Relaxed structures: P21/c HfO2(11-1) on P-4m2 InGaSb2(100) [zincblende (110)]

2 cells of HfO2(11-1) on 3 of InGaSb2(100), with [101] along [001]; the film is strained by +2.6% and −4.8% in the plane and +1.3% along its normal. The learned potential PET-MAD placed the film on the substrate, for up to three pairs of terminations. DFT then relaxed up to 6 Å on each side of the interface, with the rest of the substrate held and the rest of the film rigid, and the same atoms of each slab alone.

The interface (15 Ga, 48 Hf, 15 In, 96 O and 30 Sb atoms), relaxed in r2SCAN+rVV10:
204
Lattice="0 6.3882 0 -13.3339 0 0 0 0 56" pbc="T T F"
Sb -11.119 4.46 7.583
Sb -6.674 4.46 7.583
Sb -2.229 4.46 7.583
In -8.896 5.939 8.334
In -4.452 5.939 8.334
In -0.007 5.939 8.334
Sb -13.331 1.752 10.025
Sb -8.886 1.752 10.025
Sb -4.441 1.752 10.025
Ga -11.106 3.246 9.965
Ga -6.662 3.246 9.965
Ga -2.217 3.246 9.965
In -8.889 0 12.243
In -4.445 0 12.243
In 0 0 12.243
Sb -11.112 4.681 12.243
Sb -6.667 4.681 12.243
Sb -2.222 4.681 12.243
Sb -8.889 1.708 14.465
Sb -4.445 1.708 14.465
Sb 0 1.708 14.465
Ga -11.112 3.194 14.465
Ga -6.667 3.194 14.465
Ga -2.222 3.194 14.465
In -8.889 0 16.687
In -4.445 0 16.687
In 0 0 16.687
Sb -11.112 4.681 16.687
Sb -6.667 4.681 16.687
Sb -2.222 4.681 16.687
Sb -8.889 1.708 18.91
Sb -4.445 1.708 18.91
Sb 0 1.708 18.91
Ga -11.112 3.194 18.91
Ga -6.667 3.194 18.91
Ga -2.222 3.194 18.91
In -8.889 0 21.132
In -4.445 0 21.132
In 0 0 21.132
Sb -11.112 4.681 21.132
Sb -6.667 4.681 21.132
Sb -2.222 4.681 21.132
Ga -11.097 3.147 23.296
Ga -2.216 3.125 23.275
Sb -13.314 1.662 23.398
Sb -8.838 1.7 23.393
Sb -4.502 1.72 23.367
Ga -6.675 3.277 23.428
Sb -2.305 4.859 25.296
Sb -11.012 4.784 25.406
In -4.592 0.046 25.628
In -8.766 0.044 25.682
In -13.316 6.362 25.692
Sb -6.667 4.548 25.837
Ga -2.293 2.939 26.995
Ga -11.026 2.878 27.165
Sb -0.039 1.889 27.753
Sb -4.219 1.489 28.011
Ga -6.632 2.703 28.018
Sb -9.015 1.443 28.127
O -6.656 3.243 29.862
O -13.231 6.353 30.03
O -5.843 0.448 30.423
O -12.354 3.643 30.468
O -2.237 1.781 30.621
O -8.922 4.933 30.551
Hf -0.011 1.777 30.812
O -4.521 4.739 30.755
O -11.154 1.544 30.872
Hf -6.714 5.012 30.867
Hf -3.73 0.277 31.031
Hf -10.392 3.462 31.175
O -2.111 5.383 31.214
Hf -9.647 0.325 31.381
O -8.728 2.224 31.417
Hf -2.991 3.527 31.437
Hf -13.316 5.149 31.528
Hf -6.681 1.932 31.556
O -4.507 2.13 31.875
O -11.116 5.345 31.936
O -7.63 0.094 32.166
O -0.97 3.326 32.169
O -0.039 0.667 32.516
O -6.648 3.877 32.474
O -10.754 3.186 33.137
O -4.088 6.363 33.076
O -9.909 0.559 33.511
O -3.268 3.739 33.489
O -6.41 1.726 33.729
O -13.039 4.908 33.797
Hf -4.173 1.859 34.014
Hf -10.854 5.088 34.045
O -2.105 1.611 34.143
O -8.754 4.8 34.131
Hf -7.859 0.294 34.311
Hf -1.167 3.484 34.298
Hf -0.48 0.401 34.488
Hf -7.144 3.603 34.493
O -12.91 2.277 34.702
O -6.244 5.479 34.685
Hf -10.848 1.988 34.786
Hf -4.178 5.182 34.766
O -1.968 5.367 35.034
O -8.617 2.182 35.052
O -11.759 0.136 35.302
O -5.096 3.319 35.277
O -4.23 0.668 35.662
O -10.897 3.862 35.662
O -8.289 0.051 36.321
O -1.622 3.245 36.321
O -0.758 0.61 36.696
O -7.425 3.804 36.696
O -10.581 1.749 36.932
O -3.914 4.943 36.932
Hf -8.357 1.945 37.204
Hf -1.69 5.139 37.204
O -6.282 1.667 37.316
O -12.949 4.861 37.316
Hf -12.063 0.344 37.495
Hf -5.396 3.538 37.495
Hf -4.665 0.456 37.666
Hf -11.331 3.65 37.666
O -3.78 2.328 37.846
O -10.447 5.522 37.846
Hf -1.703 2.047 37.956
Hf -8.37 5.241 37.956
O -12.816 2.244 38.227
O -6.15 5.438 38.227
O -2.639 0.189 38.464
O -9.306 3.383 38.464
O -8.441 0.749 38.839
O -1.774 3.943 38.839
O -12.5 0.131 39.499
O -5.833 3.325 39.499
O -4.969 0.69 39.874
O -11.636 3.884 39.874
O -1.457 1.829 40.109
O -8.124 5.024 40.109
Hf -12.568 2.025 40.382
Hf -5.901 5.22 40.382
O -10.493 1.747 40.493
O -3.826 4.941 40.493
Hf -2.94 0.424 40.673
Hf -9.607 3.619 40.673
Hf -8.875 0.536 40.843
Hf -2.208 3.73 40.843
O -7.99 2.408 41.023
O -1.324 5.602 41.023
Hf -5.914 2.127 41.133
Hf -12.581 5.322 41.133
O -3.693 2.325 41.404
O -10.36 5.519 41.404
O -6.849 0.27 41.641
O -0.182 3.464 41.641
O -12.652 0.829 42.017
O -5.985 4.023 42.017
O -3.377 0.212 42.676
O -10.044 3.406 42.676
O -9.18 0.771 43.052
O -2.513 3.965 43.052
O -5.646 1.904 43.292
O -12.313 5.098 43.292
Hf -3.43 2.097 43.55
Hf -10.097 5.291 43.55
O -1.371 1.806 43.661
O -8.038 5 43.661
Hf -7.128 0.488 43.857
Hf -0.461 3.682 43.857
Hf -13.098 0.591 44.047
Hf -6.431 3.785 44.047
O -12.179 2.468 44.208
O -5.512 5.662 44.208
Hf -10.081 2.204 44.313
Hf -3.414 5.399 44.313
O -7.876 2.359 44.596
O -1.209 5.553 44.596
O -11.022 0.334 44.834
O -4.355 3.528 44.834
O -3.546 0.909 45.237
O -10.213 4.103 45.237
O -7.57 0.208 45.859
O -0.903 3.402 45.859
O -13.302 0.767 46.203
O -6.635 3.961 46.203
O -9.775 1.941 46.422
O -3.108 5.135 46.422
Hf -11.287 0.57 46.906
Hf -7.606 2.107 46.888
Hf -4.62 3.764 46.906
Hf -0.939 5.301 46.888
O -5.511 1.892 47.126
O -12.178 5.086 47.126
Hf -3.867 0.616 47.213
Hf -10.534 3.81 47.213
Hf -0.931 2.293 47.505
O -3.113 2.544 47.547
Hf -7.598 5.487 47.505
O -9.78 5.738 47.547
O -11.957 2.283 47.841
O -5.29 5.478 47.841
O -1.881 0.44 47.949
O -8.548 3.634 47.949
O -7.646 0.825 48.395
O -0.979 4.019 48.395

The strained slab of P21/c HfO2(11-1) alone (48 Hf and 96 O atoms), relaxed in r2SCAN+rVV10:
144
Lattice="0 6.3882 0 -13.3339 0 0 0 0 32" pbc="T T F"
O -13.302 0.095 6.789
O -6.635 3.289 6.789
O -5.716 0.483 7.229
O -12.383 3.678 7.229
O -2.299 1.83 7.35
O -8.966 5.024 7.35
O -11.153 1.571 7.638
O -4.486 4.765 7.638
Hf -0.008 1.826 7.677
Hf -6.675 5.02 7.677
Hf -3.732 0.299 7.963
Hf -10.399 3.493 7.963
O -8.755 2.223 8.072
O -2.088 5.417 8.072
Hf -9.65 0.352 8.274
Hf -6.656 2.012 8.285
Hf -2.983 3.546 8.274
Hf -13.323 5.207 8.285
O -4.484 2.168 8.757
O -11.151 5.363 8.757
O -7.626 0.152 8.977
O -0.959 3.346 8.978
O -0.005 0.711 9.322
O -6.672 3.905 9.323
O -4.062 0.003 9.94
O -10.729 3.197 9.94
O -9.912 0.579 10.344
O -3.245 3.773 10.344
O -6.384 1.754 10.59
O -13.051 4.948 10.591
Hf -4.186 1.906 10.867
Hf -10.853 5.1 10.867
O -2.086 1.637 10.955
O -8.753 4.831 10.955
Hf -7.826 0.323 11.127
Hf -1.159 3.517 11.127
Hf -0.472 0.431 11.319
Hf -7.139 3.625 11.319
O -12.895 2.308 11.519
O -6.228 5.502 11.519
Hf -10.834 2.012 11.619
Hf -4.167 5.206 11.619
O -8.617 2.204 11.876
O -1.95 5.398 11.876
O -11.751 0.159 12.126
O -5.084 3.353 12.126
O -4.216 0.694 12.495
O -10.883 3.888 12.495
O -8.275 0.077 13.154
O -1.608 3.271 13.154
O -0.744 0.636 13.529
O -7.411 3.83 13.529
O -10.566 1.775 13.764
O -3.899 4.969 13.764
Hf -8.343 1.971 14.037
Hf -1.676 5.165 14.037
O -6.267 1.693 14.149
O -12.934 4.887 14.149
Hf -12.048 0.37 14.328
Hf -5.381 3.564 14.328
Hf -4.65 0.482 14.498
Hf -11.317 3.676 14.498
O -3.765 2.354 14.679
O -10.432 5.548 14.679
Hf -1.688 2.073 14.788
Hf -8.355 5.267 14.788
O -12.802 2.27 15.059
O -6.135 5.465 15.059
O -2.624 0.215 15.296
O -9.291 3.409 15.296
O -8.426 0.775 15.672
O -1.759 3.969 15.672
O -12.485 0.157 16.331
O -5.818 3.351 16.331
O -4.954 0.717 16.707
O -11.621 3.911 16.707
O -1.443 1.855 16.942
O -8.11 5.05 16.942
Hf -12.554 2.051 17.215
Hf -5.887 5.246 17.215
O -10.478 1.773 17.326
O -3.811 4.968 17.326
Hf -2.925 0.45 17.506
Hf -9.592 3.645 17.506
Hf -8.861 0.562 17.676
Hf -2.194 3.756 17.676
O -7.976 2.434 17.856
O -1.309 5.628 17.856
Hf -5.899 2.154 17.966
Hf -12.566 5.348 17.966
O -3.679 2.351 18.237
O -10.346 5.545 18.237
O -6.835 0.296 18.474
O -0.168 3.49 18.474
O -12.637 0.855 18.85
O -5.97 4.05 18.85
O -3.362 0.238 19.509
O -10.029 3.432 19.509
O -9.165 0.797 19.884
O -2.498 3.991 19.884
O -5.632 1.93 20.125
O -12.299 5.124 20.125
Hf -3.415 2.123 20.383
Hf -10.082 5.317 20.383
O -1.356 1.832 20.494
O -8.023 5.027 20.494
Hf -7.114 0.514 20.69
Hf -0.447 3.708 20.69
Hf -13.084 0.617 20.88
Hf -6.417 3.811 20.88
O -12.164 2.494 21.041
O -5.497 5.689 21.041
Hf -10.066 2.231 21.146
Hf -3.399 5.425 21.146
O -7.862 2.385 21.429
O -1.194 5.579 21.429
O -11.007 0.36 21.667
O -4.34 3.554 21.667
O -3.531 0.935 22.07
O -10.198 4.13 22.07
O -7.555 0.234 22.692
O -0.888 3.428 22.692
O -13.288 0.793 23.036
O -6.621 3.987 23.036
O -9.761 1.967 23.255
O -3.094 5.161 23.255
Hf -11.273 0.596 23.738
Hf -7.591 2.133 23.721
Hf -4.606 3.79 23.738
Hf -0.924 5.327 23.721
Hf -3.853 0.642 24.045
O -5.497 1.918 23.959
Hf -10.52 3.836 24.045
O -12.164 5.112 23.959
Hf -0.917 2.319 24.337
Hf -7.584 5.513 24.337
O -3.098 2.57 24.38
O -9.765 5.764 24.38
O -11.942 2.309 24.674
O -5.275 5.504 24.674
O -1.866 0.466 24.782
O -8.533 3.66 24.782
O -7.632 0.851 25.228
O -0.965 4.046 25.228

The interface (15 Ga, 48 Hf, 15 In, 96 O and 30 Sb atoms), relaxed in r2SCAN+rVV10:
204
Lattice="0 6.3882 0 -13.3339 0 0 0 0 53.76" pbc="T T F"
Sb -8.892 1.559 6.559
Sb -4.447 1.559 6.559
Sb -0.003 1.559 6.559
Ga -11.115 2.757 7.42
Ga -6.67 2.757 7.42
Ga -2.225 2.757 7.42
In -13.331 0.079 8.992
In -8.887 0.079 8.992
In -4.442 0.079 8.992
Sb -11.112 4.736 9.152
Sb -6.668 4.736 9.152
Sb -2.223 4.736 9.152
Sb -8.889 1.708 11.32
Sb -4.445 1.708 11.32
Sb 0 1.708 11.32
Ga -11.112 3.194 11.32
Ga -6.667 3.194 11.32
Ga -2.222 3.194 11.32
In -8.889 0 13.542
In -4.445 0 13.542
In 0 0 13.542
Sb -11.112 4.681 13.542
Sb -6.667 4.681 13.542
Sb -2.222 4.681 13.542
Sb -8.889 1.708 15.764
Sb -4.445 1.708 15.764
Sb 0 1.708 15.764
Ga -11.112 3.194 15.764
Ga -6.667 3.194 15.764
Ga -2.222 3.194 15.764
In -8.889 0 17.987
In -4.445 0 17.987
In 0 0 17.987
Sb -11.112 4.681 17.987
Sb -6.667 4.681 17.987
Sb -2.222 4.681 17.987
Sb -8.889 1.708 20.209
Sb -4.445 1.708 20.209
Sb 0 1.708 20.209
Ga -11.112 3.194 20.209
Ga -6.667 3.194 20.209
Ga -2.222 3.194 20.209
Sb -11.08 4.65 22.44
Sb -6.656 4.696 22.405
In -13.299 6.339 22.375
In -8.888 0.011 22.46
In -4.42 0.021 22.467
Sb -2.21 4.671 22.461
Sb -13.313 1.599 24.61
Ga -6.745 3.186 24.588
Sb -8.937 1.692 24.707
Sb -4.448 1.789 24.702
Ga -2.148 3.118 24.658
Ga -11.156 3.203 24.694
In -4.357 5.988 26.399
Sb -6.624 4.556 26.824
Sb -1.834 4.801 26.823
In -8.915 6.219 26.826
Sb -11.066 4.43 27.029
In -12.747 0.407 27.115
O -2.458 4.057 28.692
O -9.147 0.789 28.774
O -1.678 1.279 29.292
O -4.744 5.893 29.306
O -8.323 4.422 29.395
O -11.442 2.464 29.629
O -7.049 2.325 29.675
Hf -9.284 2.603 29.7
Hf -2.564 5.867 29.742
O -0.438 5.519 29.809
Hf -6.281 4.251 29.875
Hf -12.933 1.073 29.973
O -4.609 3.005 30.021
Hf -5.538 1.147 30.296
Hf -12.19 4.308 30.259
O -11.299 6.188 30.257
Hf -2.55 2.759 30.374
Hf -9.238 5.932 30.431
O -6.983 6.109 30.742
O -0.389 2.946 30.753
O -3.503 0.943 31.04
O -10.177 4.096 31.043
O -9.199 1.475 31.342
O -2.646 4.663 31.321
O -13.33 0.78 32.009
O -6.593 3.957 31.954
O -5.787 1.345 32.363
O -12.463 4.528 32.367
O -2.279 2.533 32.591
O -8.932 5.71 32.605
Hf -0.058 2.661 32.888
Hf -6.712 5.845 32.877
O -11.299 2.395 33.008
O -4.634 5.607 33.003
Hf -3.715 1.09 33.184
Hf -10.397 4.276 33.169
Hf -9.682 1.201 33.352
Hf -3.022 4.393 33.355
O -8.783 3.077 33.55
O -2.122 6.265 33.546
Hf -6.724 2.784 33.63
Hf -0.047 5.971 33.64
O -4.496 2.973 33.91
O -11.161 6.163 33.906
O -7.632 0.919 34.142
O -0.983 4.114 34.149
O -0.104 1.461 34.526
O -6.771 4.655 34.526
O -4.163 0.843 35.185
O -10.83 4.037 35.185
O -9.966 1.403 35.561
O -3.299 4.597 35.561
O -6.454 2.542 35.796
O -13.121 5.736 35.796
Hf -4.231 2.737 36.068
Hf -10.898 5.932 36.068
O -2.156 2.459 36.18
O -8.823 5.653 36.18
Hf -7.937 1.137 36.36
Hf -1.27 4.331 36.36
Hf -0.538 1.248 36.53
Hf -7.205 4.442 36.53
O -12.987 3.12 36.71
O -6.32 6.315 36.71
Hf -10.91 2.84 36.82
Hf -4.243 6.034 36.82
O -8.69 3.037 37.091
O -2.023 6.231 37.091
O -11.846 0.982 37.328
O -5.179 4.176 37.328
O -4.315 1.541 37.704
O -10.982 4.736 37.704
O -8.374 0.924 38.363
O -1.707 4.118 38.363
O -0.843 1.483 38.738
O -7.51 4.677 38.738
O -10.665 2.622 38.974
O -3.998 5.816 38.974
Hf -8.442 2.818 39.246
Hf -1.775 6.012 39.246
O -6.366 2.54 39.358
O -13.033 5.734 39.358
Hf -12.147 1.217 39.537
Hf -5.48 4.411 39.537
Hf -4.749 1.329 39.708
Hf -11.416 4.523 39.708
O -10.531 0.007 39.888
O -3.864 3.201 39.888
Hf -1.787 2.92 39.998
Hf -8.454 6.114 39.998
O -12.901 3.118 40.269
O -6.234 6.312 40.269
O -2.723 1.062 40.506
O -9.39 4.256 40.506
O -8.525 1.622 40.881
O -1.858 4.816 40.881
O -12.584 1.005 41.541
O -5.918 4.199 41.541
O -5.053 1.564 41.916
O -11.72 4.758 41.916
O -1.52 2.697 42.156
O -8.187 5.891 42.156
Hf -12.637 2.89 42.415
Hf -5.971 6.084 42.415
O -10.578 2.599 42.525
O -3.911 5.793 42.525
Hf -3.002 1.28 42.721
Hf -9.669 4.474 42.721
Hf -8.972 1.384 42.911
Hf -2.305 4.578 42.911
O -1.386 0.067 43.072
O -8.053 3.261 43.072
Hf -5.955 2.997 43.178
Hf -12.621 6.191 43.178
O -3.75 3.151 43.46
O -10.417 6.346 43.46
O -6.896 1.127 43.698
O -0.229 4.321 43.698
O -12.753 1.702 44.101
O -6.086 4.896 44.101
O -3.444 1.001 44.723
O -10.111 4.195 44.723
O -9.176 1.56 45.068
O -2.509 4.754 45.068
O -5.649 2.733 45.287
O -12.316 5.927 45.287
Hf -7.161 1.363 45.77
Hf -3.479 2.899 45.752
Hf -0.494 4.557 45.77
Hf -10.146 6.093 45.752
O -1.385 2.685 45.99
O -8.052 5.879 45.99
Hf -13.075 1.408 46.077
Hf -6.408 4.603 46.077
O -5.653 0.142 46.411
Hf -10.139 3.086 46.369
O -12.32 3.337 46.411
Hf -3.472 6.28 46.369
O -7.831 3.076 46.705
O -1.164 6.27 46.705
O -11.089 1.233 46.814
O -4.422 4.427 46.814
O -3.52 1.618 47.26
O -10.187 4.812 47.26
